Relaxed surfaces of Fr2Pd3Se4 (Fmmm)

Miller indices refer to the conventional cell with roughly a = 6.6 Å, b = 11.2 Å, c = 14.8 Å. A slab's termination, or an adsorbate's site, needn't be the most stable one. Unless it was free, the lattice is the bulk crystal's, which may come from another functional.

A (001) slab (4 Fr, 6 Pd and 8 Se atoms), relaxed in r2SCAN:
18
Lattice="6.5116 0 0 -3.1765 5.6842 0 0 0 28.7551" pbc="T T F"
Fr 0 0 8.365
Se 3.296 1.886 9.053
Se 0.039 3.798 9.053
Pd 3.256 0 10.659
Pd -1.588 2.842 10.659
Pd 1.668 2.842 10.655
Se 3.288 1.891 12.263
Se 0.047 3.793 12.263
Fr 0 0 12.981
Fr 1.668 2.842 15.774
Se 4.891 0.951 16.492
Se -1.556 4.733 16.492
Pd 0 0 18.1
Pd 3.256 0 18.096
Pd -1.588 2.842 18.096
Se 4.883 0.956 19.702
Se -1.548 4.729 19.702
Fr 1.668 2.842 20.39
